Relaxed structures from a DFT study of the aqueous cleavage of the Ge-O bond of Ge(OH)3-OGeH3 (a cluster model of GeO2) by HCl; 3 further explicit waters, its parts already together

They can include metastable forms and fragments. Learned potentials proposed many of the starting structures.

The reactants' complex (1 Cl, 2 Ge, 13 H and 7 O atoms, singlet), relaxed in B3LYP-D4 in a continuum of water:
23
pbc="F F F"
O -0.131 1.15 2.008
Ge 0.671 1.601 0.5
O -0.385 2.423 -0.658
O 1.952 2.699 1.037
O 1.366 0.172 -0.314
Ge 3.029 -0.593 -0.076
Cl -2.923 -0.232 1.689
O -1.341 -2.654 0.533
O -2.338 0.55 -1.251
O -0.475 -1.245 -1.408
H -1.009 0.711 1.874
H -1.128 1.842 -0.949
H 2.54 2.97 0.313
H 4.041 0.377 -0.696
H 2.9 -1.914 -0.839
H 3.222 -0.772 1.436
H -0.774 -1.882 -0.649
H -1.855 -1.955 1.01
H -0.64 -2.923 1.149
H -2.698 0.337 -0.352
H -3.099 0.62 -1.85
H -1.233 -0.571 -1.484
H 0.309 -0.711 -1.023

The products' complex (1 Cl, 2 Ge, 13 H and 7 O atoms, singlet), relaxed in B3LYP-D4 in a continuum of water:
23
pbc="F F F"
O 1.403 -1.448 -0.622
Ge 0.66 -0.351 -1.784
O -0.494 -1.256 -2.761
O -0.032 1.103 -1.029
O -1.947 0.283 0.657
Ge -1.217 -0.509 2.16
Cl 2.154 0.416 -3.155
O 2.822 -0.146 1.251
O -2.751 -1.461 -1.311
O 1.723 2.306 0.743
H 1.953 -0.974 0.067
H -2.575 0.989 0.88
H -0.776 0.855 -0.408
H -0.753 -1.868 1.637
H -0.062 0.392 2.614
H -2.346 -0.598 3.194
H -1.361 -1.361 -2.272
H 2.519 0.787 1.111
H 3.769 -0.14 1.046
H -3.525 -1.095 -1.765
H -2.551 -0.821 -0.585
H 2.296 2.927 0.27
H 1.093 1.969 0.063

An intermediate (1 Cl, 2 Ge, 13 H and 7 O atoms, singlet), relaxed in B3LYP-D4 in a continuum of water:
23
pbc="F F F"
O 0.643 -1.323 -1.403
Ge -0.334 0.188 -1.483
O -1.839 0.311 -0.499
O 0.251 1.596 -2.42
O 0.674 0.888 0
Ge 1.486 2.56 0.171
Cl -1.565 -0.64 -3.344
O -2.125 -0.302 2.174
O 0.602 -0.432 2.167
O 1.339 -2.72 0.874
H 0.36 -1.944 -2.094
H -2.604 0 -1.01
H -2.589 -1.151 2.24
H 0.394 3.589 -0.119
H 2.64 2.562 -0.832
H 1.939 2.535 1.634
H -0.123 1.602 -3.316
H 0.732 -3.469 0.97
H -2.086 -0.105 1.208
H 0.856 -1.334 1.851
H -0.375 -0.474 2.317
H 0.649 0.347 0.886
H 1.077 -2.283 0.029

An intermediate (1 Cl, 2 Ge, 13 H and 7 O atoms, singlet), relaxed in B3LYP-D4 in a continuum of water:
23
pbc="F F F"
O -0.618 2.704 -0.997
Ge 0.338 1.3 -0.433
O 0.987 1.269 1.249
O 1.056 0.167 -1.639
O -1.104 0.249 -0.061
Ge -2.866 0.606 -0.391
Cl 2.417 2.774 -0.946
O -0.479 -2.007 0.838
O 1.157 -2.5 -1.083
O 0.959 -1.022 2.731
H -0.022 3.422 -1.265
H 1.817 1.774 1.281
H 1.892 0.536 -1.97
H -3.567 -0.68 0.067
H -3.265 1.825 0.453
H -3.022 0.856 -1.897
H 1.059 -0.158 2.257
H 0.158 -2.335 0.106
H -0.809 -1.081 0.47
H 1.163 -1.556 -1.384
H 0.786 -3.009 -1.821
H 1.855 -1.387 2.797
H 0.107 -1.747 1.635
